Relaxed structures from a DFT study of interstitial H at the coincidence interface of Al-terminated θ-CuAl2(001) with two sheets of graphene

They can include metastable forms and reference structures, such as a clean host or a free molecule. Learned potentials proposed many of the starting structures, and made any amorphous part.

A slab (Al60C80Cu30H), relaxed in r2SCAN+rVV10 with the first 58 atoms held:
171
Lattice="5.9905 5.9905 0 -11.981 5.9905 0 0 0 29.23" pbc="T T F"
C -1.664 1.918 9.841
C -3.055 2.309 9.832
C 0.729 2.502 9.838
C -0.66 2.914 9.816
C -5.859 3.106 9.823
C -1.061 4.307 9.814
C -2.451 4.716 9.832
C -7.655 4.902 9.823
C 1.332 4.911 9.85
C -9.041 5.315 9.835
C -0.06 5.302 9.836
C -5.254 5.507 9.826
C 3.722 5.499 9.838
C 2.335 5.91 9.822
C -11.84 6.102 9.85
C -2.864 6.102 9.829
C -4.254 6.506 9.815
C -9.45 6.704 9.817
C -10.842 7.105 9.822
C 1.934 7.302 9.817
C -8.452 7.706 9.832
C 0.545 7.71 9.835
C -4.659 7.897 9.829
C -6.044 8.309 9.832
C -2.257 8.504 9.838
C -8.843 9.097 9.841
C -1.26 9.5 9.814
C -6.454 9.7 9.814
C -7.846 10.1 9.816
C -5.459 10.701 9.836
C 1.737 3.51 9.893
C -3.456 3.708 9.882
C -4.858 4.113 9.86
C -6.648 5.902 9.86
C 4.729 6.506 9.893
C -0.46 6.701 9.895
C -1.862 7.109 9.878
C -7.053 7.305 9.882
C -3.652 8.898 9.878
C -4.059 10.301 9.895
Cu -1.098 0.675 12.141
Cu 1.895 3.673 12.141
Cu -3.961 3.789 12.129
Cu -6.971 6.799 12.129
Cu -0.973 6.787 12.128
Cu -3.974 9.788 12.128
Al -3.086 1.701 13.387
Al -0.11 2.755 13.391
Al -7.935 4.728 13.38
Al -1.942 4.727 13.384
Al 3.975 4.66 13.391
Al -10.982 5.792 13.383
Al -4.933 5.828 13.38
Al 1.022 5.769 13.383
Al -9.06 7.675 13.387
Al -3.03 7.73 13.375
Al -6.034 8.819 13.384
Al -0.043 8.815 13.38
C -1.18 0.646 6.487
C 1.217 1.245 6.484
C -0.177 1.648 6.485
C 2.219 2.247 6.486
C -2.977 2.443 6.485
C -4.37 2.847 6.485
C -0.58 3.042 6.484
C -1.974 3.446 6.484
C -7.17 3.641 6.485
C 1.816 3.641 6.487
C 0.422 4.044 6.486
C -4.774 4.24 6.486
C 4.212 4.24 6.485
C -6.167 4.643 6.485
C 2.819 4.644 6.485
C -2.378 4.839 6.485
C -3.771 5.243 6.485
C 5.215 5.243 6.486
C -8.967 5.438 6.485
C 0.019 5.438 6.486
C -10.36 5.842 6.484
C -1.375 5.842 6.486
C -6.571 6.037 6.486
C 2.415 6.037 6.484
C -7.964 6.441 6.485
C 1.021 6.441 6.484
C -4.175 6.636 6.485
C -5.568 7.04 6.485
C 3.418 7.04 6.485
C -1.778 7.235 6.487
C -3.172 7.639 6.487
C -8.368 7.835 6.485
C 0.618 7.834 6.485
C -0.776 8.238 6.485
C -5.972 8.433 6.485
C -7.365 8.837 6.484
C -3.576 9.033 6.487
C -4.969 9.436 6.486
C -2.573 10.035 6.485
C -5.373 10.83 6.486
Cu -1.041 0.732 14.522
Cu 1.951 3.731 14.524
Cu -3.997 3.766 14.5
Cu -6.995 6.763 14.497
Cu -1.005 6.762 14.504
Cu -3.998 9.756 14.504
Al 1.012 1.694 15.721
Al -1.965 2.792 15.71
Al -6.049 4.712 15.689
Al -0.076 4.701 15.719
Al -9.051 5.811 15.707
Al -3.051 5.806 15.711
Al 2.912 5.784 15.727
Al -4.945 7.7 15.7
Al 1.039 7.702 15.708
Al -7.965 8.792 15.707
Al -1.951 8.802 15.708
Al -6.064 10.689 15.717
Cu -1.027 0.751 16.93
Cu 1.969 3.743 16.931
Cu -4.008 3.756 16.896
Cu -6.999 6.751 16.89
Cu -1.007 6.754 16.902
Cu -4.005 9.748 16.897
Al -3.046 1.727 18.1
Al -0.057 2.781 18.12
Al -7.966 4.721 18.085
Al -1.979 4.723 18.097
Al 3.998 4.719 18.122
Al -10.97 5.783 18.092
Al -4.971 5.783 18.076
Al 1.011 5.78 18.103
Al -9.036 7.71 18.089
Al -3.038 7.713 18.081
Al -6.038 8.782 18.084
Al -0.044 8.777 18.093
Cu -1.006 0.756 19.335
Cu 1.974 3.742 19.337
Cu -4.012 3.755 19.293
Cu -7 6.748 19.279
Cu -1.015 6.753 19.303
Cu -4.006 9.74 19.286
Al -9.073 5.825 20.436
Al -4.939 7.676 20.443
Al -1.949 2.804 20.46
Al -6.059 4.698 20.452
Al -0.072 4.691 20.471
Al -3.035 5.771 20.504
Al 2.933 5.799 20.504
Al 1.04 7.694 20.478
Al -7.944 8.791 20.459
Al -1.956 8.793 20.466
Al -6.055 10.683 20.467
Al 0.995 1.744 20.577
Cu -4.004 3.75 21.745
Cu -6.995 6.742 21.711
Cu -4.003 9.73 21.719
Cu -1 0.759 21.787
Cu 1.974 3.746 21.786
Cu -1.013 6.739 21.761
Al -3.069 1.701 22.739
Al -1.801 4.53 22.662
Al -7.955 4.71 22.716
Al 4.075 4.653 22.727
Al -10.881 5.794 22.707
Al -4.943 5.814 22.711
Al 1.071 5.836 22.728
Al -9.036 7.655 22.712
Al -3.107 7.657 22.704
Al -6.062 8.794 22.706
Al -0.112 8.843 22.708
Al 0.084 2.647 23.123
H 0.404 2.343 24.662

A slab (Al60C80Cu30), relaxed in r2SCAN+rVV10 with the first 58 atoms held:
170
Lattice="5.9905 5.9905 0 -11.981 5.9905 0 0 0 29.23" pbc="T T F"
C -1.664 1.918 9.841
C -3.055 2.309 9.832
C 0.729 2.502 9.838
C -0.66 2.914 9.816
C -5.859 3.106 9.823
C -1.061 4.307 9.814
C -2.451 4.716 9.832
C -7.655 4.902 9.823
C 1.332 4.911 9.85
C -9.041 5.315 9.835
C -0.06 5.302 9.836
C -5.254 5.507 9.826
C 3.722 5.499 9.838
C 2.335 5.91 9.822
C -11.84 6.102 9.85
C -2.864 6.102 9.829
C -4.254 6.506 9.815
C -9.45 6.704 9.817
C -10.842 7.105 9.822
C 1.934 7.302 9.817
C -8.452 7.706 9.832
C 0.545 7.71 9.835
C -4.659 7.897 9.829
C -6.044 8.309 9.832
C -2.257 8.504 9.838
C -8.843 9.097 9.841
C -1.26 9.5 9.814
C -6.454 9.7 9.814
C -7.846 10.1 9.816
C -5.459 10.701 9.836
C 1.737 3.51 9.893
C -3.456 3.708 9.882
C -4.858 4.113 9.86
C -6.648 5.902 9.86
C 4.729 6.506 9.893
C -0.46 6.701 9.895
C -1.862 7.109 9.878
C -7.053 7.305 9.882
C -3.652 8.898 9.878
C -4.059 10.301 9.895
Cu -1.098 0.675 12.141
Cu 1.895 3.673 12.141
Cu -3.961 3.789 12.129
Cu -6.971 6.799 12.129
Cu -0.973 6.787 12.128
Cu -3.974 9.788 12.128
Al -3.086 1.701 13.387
Al -0.11 2.755 13.391
Al -7.935 4.728 13.38
Al -1.942 4.727 13.384
Al 3.975 4.66 13.391
Al -10.982 5.792 13.383
Al -4.933 5.828 13.38
Al 1.022 5.769 13.383
Al -9.06 7.675 13.387
Al -3.03 7.73 13.375
Al -6.034 8.819 13.384
Al -0.043 8.815 13.38
C 1.068 1.186 6.484
C -0.325 1.589 6.485
C 2.071 2.188 6.485
C -3.125 2.384 6.485
C -4.519 2.788 6.485
C -0.729 2.983 6.484
C -2.122 3.386 6.484
C 1.667 3.582 6.486
C 0.274 3.985 6.485
C -4.922 4.181 6.485
C 4.063 4.181 6.484
C -6.316 4.584 6.485
C 2.67 4.585 6.485
C -2.526 4.78 6.485
C -3.919 5.184 6.484
C 5.066 5.184 6.485
C -9.116 5.379 6.484
C -0.13 5.379 6.485
C -10.509 5.783 6.484
C -1.523 5.783 6.485
C -6.72 5.978 6.485
C 2.266 5.978 6.484
C -8.113 6.382 6.484
C 0.873 6.382 6.484
C -4.323 6.577 6.484
C 4.662 6.577 6.486
C -5.716 6.981 6.485
C 3.269 6.981 6.485
C -1.927 7.176 6.486
C -3.321 7.58 6.486
C -8.517 7.775 6.484
C 0.469 7.775 6.485
C -0.924 8.179 6.485
C -6.12 8.374 6.485
C -7.514 8.778 6.483
C -3.724 8.973 6.487
C -5.117 9.377 6.485
C -1.328 9.572 6.484
C -2.721 9.976 6.485
C -5.521 10.771 6.485
Cu -1.041 0.731 14.518
Cu 1.951 3.73 14.519
Cu -3.998 3.766 14.506
Cu -6.995 6.763 14.504
Cu -1.005 6.763 14.51
Cu -3.997 9.755 14.51
Al 1.016 1.689 15.718
Al -1.968 2.795 15.708
Al -6.048 4.715 15.697
Al -0.078 4.703 15.717
Al -9.046 5.806 15.71
Al -3.055 5.809 15.711
Al 2.909 5.786 15.718
Al -4.951 7.705 15.71
Al 1.036 7.706 15.711
Al -7.963 8.791 15.706
Al -1.953 8.804 15.715
Al -6.062 10.686 15.715
Cu -1.028 0.75 16.915
Cu 1.969 3.743 16.916
Cu -4.007 3.759 16.908
Cu -7.002 6.753 16.906
Cu -1.011 6.753 16.911
Cu -4.007 9.749 16.911
Al -3.048 1.724 18.093
Al -0.058 2.782 18.102
Al -7.97 4.723 18.094
Al -1.979 4.723 18.097
Al 4.002 4.713 18.101
Al -10.972 5.782 18.093
Al -4.976 5.785 18.088
Al 1.011 5.781 18.095
Al -9.035 7.712 18.092
Al -3.042 7.717 18.091
Al -6.037 8.78 18.094
Al -0.048 8.781 18.096
Cu -1.018 0.754 19.311
Cu -4.01 3.755 19.305
Cu 1.975 3.751 19.312
Cu -7.006 6.75 19.303
Cu -1.016 6.751 19.309
Cu -4.01 9.744 19.308
Al 1.03 1.705 20.478
Al -1.96 2.804 20.472
Al -6.062 4.702 20.467
Al -0.074 4.703 20.477
Al -9.055 5.803 20.472
Al -3.065 5.801 20.474
Al 2.925 5.801 20.479
Al -4.959 7.695 20.472
Al 1.032 7.697 20.475
Al -7.952 8.796 20.471
Al -1.961 8.796 20.476
Al -6.061 10.69 20.476
Cu -4.012 3.753 21.749
Cu -7.008 6.749 21.75
Cu -1.014 0.757 21.759
Cu 1.978 3.755 21.757
Cu -1.018 6.75 21.758
Cu -4.011 9.743 21.754
Al -3.09 1.685 22.72
Al -0.097 2.833 22.721
Al -7.928 4.679 22.72
Al -1.939 4.674 22.719
Al 4.057 4.671 22.721
Al -10.914 5.827 22.717
Al -4.94 5.817 22.719
Al 1.063 5.832 22.718
Al -9.08 7.676 22.719
Al -3.104 7.663 22.714
Al -6.083 8.816 22.721
Al -0.097 8.826 22.718

A slab (Al60C80Cu30H), relaxed in r2SCAN+rVV10 with the first 58 atoms held:
171
Lattice="5.9905 5.9905 0 -11.981 5.9905 0 0 0 29.23" pbc="T T F"
C -1.664 1.918 9.841
C -3.055 2.309 9.832
C 0.729 2.502 9.838
C -0.66 2.914 9.816
C -5.859 3.106 9.823
C -1.061 4.307 9.814
C -2.451 4.716 9.832
C -7.655 4.902 9.823
C 1.332 4.911 9.85
C -9.041 5.315 9.835
C -0.06 5.302 9.836
C -5.254 5.507 9.826
C 3.722 5.499 9.838
C 2.335 5.91 9.822
C -11.84 6.102 9.85
C -2.864 6.102 9.829
C -4.254 6.506 9.815
C -9.45 6.704 9.817
C -10.842 7.105 9.822
C 1.934 7.302 9.817
C -8.452 7.706 9.832
C 0.545 7.71 9.835
C -4.659 7.897 9.829
C -6.044 8.309 9.832
C -2.257 8.504 9.838
C -8.843 9.097 9.841
C -1.26 9.5 9.814
C -6.454 9.7 9.814
C -7.846 10.1 9.816
C -5.459 10.701 9.836
C 1.737 3.51 9.893
C -3.456 3.708 9.882
C -4.858 4.113 9.86
C -6.648 5.902 9.86
C 4.729 6.506 9.893
C -0.46 6.701 9.895
C -1.862 7.109 9.878
C -7.053 7.305 9.882
C -3.652 8.898 9.878
C -4.059 10.301 9.895
Cu -1.098 0.675 12.141
Cu 1.895 3.673 12.141
Cu -3.961 3.789 12.129
Cu -6.971 6.799 12.129
Cu -0.973 6.787 12.128
Cu -3.974 9.788 12.128
Al -3.086 1.701 13.387
Al -0.11 2.755 13.391
Al -7.935 4.728 13.38
Al -1.942 4.727 13.384
Al 3.975 4.66 13.391
Al -10.982 5.792 13.383
Al -4.933 5.828 13.38
Al 1.022 5.769 13.383
Al -9.06 7.675 13.387
Al -3.03 7.73 13.375
Al -6.034 8.819 13.384
Al -0.043 8.815 13.38
C 0.975 1.166 6.48
C -0.419 1.57 6.481
C 1.977 2.169 6.481
C -3.219 2.364 6.481
C -4.612 2.768 6.481
C -0.822 2.963 6.48
C -2.216 3.367 6.48
C 1.574 3.562 6.482
C 0.18 3.966 6.481
C -5.016 4.161 6.481
C 3.97 4.161 6.48
C -6.409 4.565 6.481
C 2.577 4.565 6.481
C -2.62 4.76 6.481
C -4.013 5.164 6.481
C 4.973 5.164 6.481
C -9.209 5.359 6.481
C -0.223 5.359 6.481
C -10.602 5.763 6.48
C -1.617 5.763 6.482
C -6.813 5.958 6.481
C 2.173 5.958 6.48
C -8.206 6.362 6.48
C 0.779 6.362 6.481
C -4.417 6.558 6.481
C 4.569 6.557 6.482
C -5.81 6.961 6.481
C 3.175 6.961 6.481
C -2.021 7.157 6.483
C -3.414 7.56 6.482
C -8.61 7.756 6.48
C 0.376 7.756 6.481
C -1.018 8.159 6.481
C -6.214 8.355 6.481
C -7.607 8.758 6.48
C -3.818 8.954 6.483
C -5.211 9.357 6.481
C -1.422 9.553 6.481
C -2.815 9.956 6.482
C -5.615 10.751 6.481
Cu -1.04 0.732 14.525
Cu 1.951 3.73 14.531
Cu -3.996 3.766 14.497
Cu -6.998 6.766 14.499
Cu -1.004 6.76 14.512
Cu -3.998 9.756 14.504
Al 1.014 1.701 15.734
Al -1.962 2.793 15.706
Al -6.053 4.716 15.682
Al -0.069 4.699 15.73
Al -9.055 5.815 15.701
Al -3.05 5.813 15.708
Al 2.914 5.778 15.736
Al -4.953 7.708 15.7
Al 1.042 7.696 15.703
Al -7.971 8.8 15.714
Al -1.951 8.803 15.712
Al -6.062 10.691 15.716
Cu -1.026 0.751 16.93
Cu -4.006 3.756 16.883
Cu -1.002 6.747 16.915
Cu -7.008 6.764 16.892
Cu -4.009 9.754 16.9
Cu 1.97 3.746 16.954
Al -4.97 5.8 18.046
Al -3.052 1.716 18.08
Al -0.038 2.782 18.141
Al -7.966 4.731 18.07
Al -1.967 4.715 18.082
Al -10.962 5.793 18.089
Al 1.017 5.771 18.13
Al -9.036 7.732 18.121
Al -3.028 7.724 18.082
Al -6.052 8.808 18.071
Al -0.055 8.784 18.07
Al 3.982 4.725 18.15
Cu -1.002 0.766 19.329
Cu -4.018 3.77 19.254
Cu -6.988 6.767 19.272
Cu -1.003 6.751 19.318
Cu -4.003 9.748 19.289
Cu 1.971 3.766 19.407
Al -1.972 2.827 20.423
Al -6.065 4.703 20.418
Al -9.038 5.809 20.43
Al -3.046 5.803 20.439
Al -4.928 7.688 20.43
Al 1.06 7.718 20.432
Al 1.042 1.715 20.533
Al 2.958 5.814 20.542
Al -7.951 8.801 20.501
Al -1.957 8.801 20.461
Al -6.046 10.69 20.478
Al -0.072 4.73 20.551
Cu -4.028 3.773 21.672
Cu -6.962 6.734 21.69
Cu -3.992 9.742 21.728
Cu -0.976 0.762 21.784
Cu -1.001 6.767 21.777
Cu 1.966 3.776 21.941
Al -0.308 2.883 22.728
Al 4.181 4.626 22.725
Al -7.939 4.716 22.712
Al -10.855 5.83 22.703
Al -4.945 5.794 22.695
Al 1.187 6.082 22.674
Al -8.961 7.602 22.736
Al -3.109 7.652 22.688
Al -6.003 8.743 22.73
Al -0.099 8.873 22.683
Al -2.958 1.876 22.796
Al -2.086 4.77 22.76
H 1.231 3.438 23.375

A slab (Al60C80Cu30H), relaxed in r2SCAN+rVV10 with the first 58 atoms held:
171
Lattice="5.9905 5.9905 0 -11.981 5.9905 0 0 0 29.23" pbc="T T F"
C -1.664 1.918 9.841
C -3.055 2.309 9.832
C 0.729 2.502 9.838
C -0.66 2.914 9.816
C -5.859 3.106 9.823
C -1.061 4.307 9.814
C -2.451 4.716 9.832
C -7.655 4.902 9.823
C 1.332 4.911 9.85
C -9.041 5.315 9.835
C -0.06 5.302 9.836
C -5.254 5.507 9.826
C 3.722 5.499 9.838
C 2.335 5.91 9.822
C -11.84 6.102 9.85
C -2.864 6.102 9.829
C -4.254 6.506 9.815
C -9.45 6.704 9.817
C -10.842 7.105 9.822
C 1.934 7.302 9.817
C -8.452 7.706 9.832
C 0.545 7.71 9.835
C -4.659 7.897 9.829
C -6.044 8.309 9.832
C -2.257 8.504 9.838
C -8.843 9.097 9.841
C -1.26 9.5 9.814
C -6.454 9.7 9.814
C -7.846 10.1 9.816
C -5.459 10.701 9.836
C 1.737 3.51 9.893
C -3.456 3.708 9.882
C -4.858 4.113 9.86
C -6.648 5.902 9.86
C 4.729 6.506 9.893
C -0.46 6.701 9.895
C -1.862 7.109 9.878
C -7.053 7.305 9.882
C -3.652 8.898 9.878
C -4.059 10.301 9.895
Cu -1.098 0.675 12.141
Cu 1.895 3.673 12.141
Cu -3.961 3.789 12.129
Cu -6.971 6.799 12.129
Cu -0.973 6.787 12.128
Cu -3.974 9.788 12.128
Al -3.086 1.701 13.387
Al -0.11 2.755 13.391
Al -7.935 4.728 13.38
Al -1.942 4.727 13.384
Al 3.975 4.66 13.391
Al -10.982 5.792 13.383
Al -4.933 5.828 13.38
Al 1.022 5.769 13.383
Al -9.06 7.675 13.387
Al -3.03 7.73 13.375
Al -6.034 8.819 13.384
Al -0.043 8.815 13.38
H 1.278 4.816 4.981
C 1.266 4.803 6.099
C 0.236 3.773 6.435
C 2.7 4.382 6.432
C 0.845 6.236 6.433
C -0.341 1.396 6.53
C -1.74 1.796 6.525
C 0.654 2.407 6.485
C -4.535 2.611 6.531
C -5.924 3.014 6.519
C -2.14 3.196 6.53
C -3.529 3.608 6.533
C -1.13 4.19 6.484
C -6.325 4.409 6.515
C -7.716 4.811 6.509
C -3.928 5 6.516
C -5.318 5.406 6.515
C 3.668 5.387 6.495
C -10.517 5.599 6.518
C -1.538 5.599 6.466
C -11.909 5.998 6.533
C -2.917 6.001 6.493
C -8.118 6.201 6.502
C -9.516 6.61 6.493
C -0.53 6.613 6.472
C -5.722 6.799 6.511
C 3.254 6.79 6.495
C -7.112 7.199 6.509
C 1.851 7.205 6.495
C -3.326 7.399 6.502
C -4.716 7.801 6.509
C -9.919 7.989 6.465
C -0.936 8.005 6.509
C -2.328 8.405 6.509
C -7.513 8.591 6.508
C -8.904 8.997 6.47
C -5.119 9.192 6.517
C -6.513 9.594 6.518
C -2.729 9.796 6.513
C -4.121 10.199 6.518
C -6.915 10.983 6.53
Cu -1.041 0.731 14.517
Cu 1.951 3.73 14.519
Cu -3.998 3.766 14.506
Cu -6.995 6.763 14.504
Cu -1.005 6.763 14.509
Cu -3.997 9.755 14.51
Al 1.016 1.69 15.718
Al -1.968 2.795 15.708
Al -6.048 4.715 15.696
Al -0.078 4.702 15.717
Al -9.046 5.807 15.709
Al -3.055 5.809 15.71
Al 2.909 5.786 15.718
Al -4.951 7.705 15.709
Al 1.036 7.705 15.71
Al -7.963 8.791 15.706
Al -1.953 8.804 15.715
Al -6.062 10.686 15.715
Cu -1.028 0.75 16.914
Cu 1.969 3.743 16.916
Cu -4.008 3.759 16.907
Cu -7.002 6.753 16.905
Cu -1.011 6.753 16.91
Cu -4.007 9.749 16.91
Al -3.048 1.724 18.093
Al -0.058 2.782 18.102
Al -7.97 4.723 18.094
Al -1.979 4.722 18.096
Al 4.001 4.714 18.1
Al -10.973 5.782 18.093
Al -4.976 5.785 18.088
Al 1.011 5.781 18.094
Al -9.035 7.713 18.092
Al -3.042 7.717 18.09
Al -6.038 8.78 18.093
Al -0.048 8.781 18.095
Cu -1.019 0.754 19.311
Cu -4.01 3.755 19.304
Cu 1.974 3.752 19.311
Cu -7.006 6.751 19.302
Cu -1.016 6.751 19.308
Cu -4.01 9.745 19.307
Al 1.03 1.705 20.478
Al -1.96 2.805 20.471
Al -6.063 4.702 20.466
Al -0.074 4.703 20.476
Al -9.055 5.803 20.471
Al -3.065 5.802 20.473
Al 2.925 5.801 20.478
Al -4.959 7.695 20.471
Al 1.032 7.697 20.474
Al -7.952 8.796 20.471
Al -1.961 8.797 20.475
Al -6.061 10.69 20.475
Cu -4.012 3.753 21.748
Cu -7.008 6.749 21.749
Cu -1.014 0.757 21.759
Cu 1.978 3.755 21.757
Cu -1.018 6.75 21.757
Cu -4.011 9.743 21.753
Al -3.09 1.685 22.719
Al -0.099 2.834 22.72
Al -7.929 4.679 22.719
Al -1.94 4.676 22.719
Al 4.057 4.671 22.72
Al -10.913 5.827 22.716
Al -4.94 5.817 22.718
Al 1.062 5.832 22.717
Al -9.079 7.676 22.719
Al -3.104 7.663 22.713
Al -6.083 8.816 22.721
Al -0.097 8.827 22.717

A slab (Al60C80Cu30H), relaxed in r2SCAN+rVV10 with the first 58 atoms held:
171
Lattice="5.9905 5.9905 0 -11.981 5.9905 0 0 0 29.23" pbc="T T F"
C -1.664 1.918 9.841
C -3.055 2.309 9.832
C 0.729 2.502 9.838
C -0.66 2.914 9.816
C -5.859 3.106 9.823
C -1.061 4.307 9.814
C -2.451 4.716 9.832
C -7.655 4.902 9.823
C 1.332 4.911 9.85
C -9.041 5.315 9.835
C -0.06 5.302 9.836
C -5.254 5.507 9.826
C 3.722 5.499 9.838
C 2.335 5.91 9.822
C -11.84 6.102 9.85
C -2.864 6.102 9.829
C -4.254 6.506 9.815
C -9.45 6.704 9.817
C -10.842 7.105 9.822
C 1.934 7.302 9.817
C -8.452 7.706 9.832
C 0.545 7.71 9.835
C -4.659 7.897 9.829
C -6.044 8.309 9.832
C -2.257 8.504 9.838
C -8.843 9.097 9.841
C -1.26 9.5 9.814
C -6.454 9.7 9.814
C -7.846 10.1 9.816
C -5.459 10.701 9.836
C 1.737 3.51 9.893
C -3.456 3.708 9.882
C -4.858 4.113 9.86
C -6.648 5.902 9.86
C 4.729 6.506 9.893
C -0.46 6.701 9.895
C -1.862 7.109 9.878
C -7.053 7.305 9.882
C -3.652 8.898 9.878
C -4.059 10.301 9.895
Cu -1.098 0.675 12.141
Cu 1.895 3.673 12.141
Cu -3.961 3.789 12.129
Cu -6.971 6.799 12.129
Cu -0.973 6.787 12.128
Cu -3.974 9.788 12.128
Al -3.086 1.701 13.387
Al -0.11 2.755 13.391
Al -7.935 4.728 13.38
Al -1.942 4.727 13.384
Al 3.975 4.66 13.391
Al -10.982 5.792 13.383
Al -4.933 5.828 13.38
Al 1.022 5.769 13.383
Al -9.06 7.675 13.387
Al -3.03 7.73 13.375
Al -6.034 8.819 13.384
Al -0.043 8.815 13.38
C -4.449 2.686 6.43
C -5.843 3.087 6.441
C -2.058 3.284 6.449
C -3.45 3.689 6.435
C 0.366 3.884 6.439
C -6.246 4.478 6.446
C 2.76 4.492 6.419
C 1.361 4.894 6.416
C -3.851 5.081 6.444
C -5.24 5.481 6.446
C 3.756 5.488 6.435
C 0.947 6.282 6.42
C -0.444 6.68 6.441
C -5.643 6.873 6.443
C 3.339 6.891 6.427
C -7.033 7.279 6.44
C 1.943 7.287 6.414
C -3.245 7.468 6.447
C -4.636 7.87 6.441
C -9.83 8.089 6.438
C -0.85 8.07 6.444
C -2.242 8.473 6.447
C -7.432 8.67 6.42
C -8.819 9.084 6.415
C -5.037 9.265 6.431
C -6.426 9.666 6.415
C -2.642 9.863 6.445
C -4.034 10.264 6.436
C -6.822 11.062 6.428
C -1.683 1.908 6.463
C 0.786 2.518 6.465
C -1.043 4.29 6.458
C -7.635 4.879 6.45
C -10.43 5.665 6.45
C -1.446 5.669 6.452
C -11.806 6.04 6.464
C -2.844 6.078 6.45
C -8.044 6.277 6.452
C -9.423 6.68 6.459
C -0.247 1.486 6.748
H -0.261 1.474 7.86
Cu -1.041 0.732 14.518
Cu 1.951 3.73 14.519
Cu -3.998 3.766 14.506
Cu -6.995 6.763 14.504
Cu -1.005 6.763 14.51
Cu -3.997 9.755 14.511
Al 1.016 1.69 15.718
Al -1.968 2.795 15.708
Al -6.048 4.715 15.697
Al -0.078 4.703 15.717
Al -9.046 5.807 15.709
Al -3.055 5.809 15.711
Al 2.91 5.786 15.718
Al -4.951 7.705 15.709
Al 1.036 7.705 15.711
Al -7.963 8.79 15.706
Al -1.953 8.804 15.715
Al -6.062 10.686 15.715
Cu -1.028 0.75 16.915
Cu 1.969 3.743 16.916
Cu -4.008 3.759 16.908
Cu -7.002 6.752 16.906
Cu -1.011 6.753 16.911
Cu -4.007 9.749 16.911
Al -3.048 1.724 18.093
Al -0.058 2.782 18.102
Al -7.97 4.723 18.095
Al -1.979 4.722 18.096
Al 4.002 4.714 18.101
Al -10.972 5.782 18.094
Al -4.976 5.785 18.088
Al 1.012 5.781 18.095
Al -9.035 7.713 18.092
Al -3.042 7.717 18.09
Al -6.037 8.78 18.094
Al -0.048 8.781 18.096
Cu -1.018 0.754 19.311
Cu -4.01 3.755 19.305
Cu 1.975 3.752 19.312
Cu -7.006 6.751 19.303
Cu -1.016 6.751 19.309
Cu -4.01 9.745 19.308
Al 1.03 1.705 20.479
Al -1.96 2.805 20.472
Al -6.063 4.702 20.467
Al -0.074 4.703 20.477
Al -9.054 5.803 20.472
Al -3.065 5.802 20.474
Al 2.925 5.801 20.479
Al -4.958 7.695 20.472
Al 1.032 7.697 20.475
Al -7.952 8.797 20.471
Al -1.961 8.796 20.476
Al -6.061 10.69 20.476
Cu -4.012 3.753 21.749
Cu -7.008 6.749 21.749
Cu -1.014 0.757 21.76
Cu 1.978 3.755 21.757
Cu -1.018 6.75 21.758
Cu -4.011 9.743 21.754
Al -3.09 1.686 22.72
Al -0.098 2.834 22.721
Al -7.929 4.679 22.72
Al -1.94 4.675 22.72
Al 4.057 4.671 22.721
Al -10.913 5.827 22.717
Al -4.939 5.817 22.719
Al 1.063 5.832 22.718
Al -9.079 7.676 22.719
Al -3.103 7.664 22.714
Al -6.083 8.817 22.721
Al -0.097 8.826 22.718
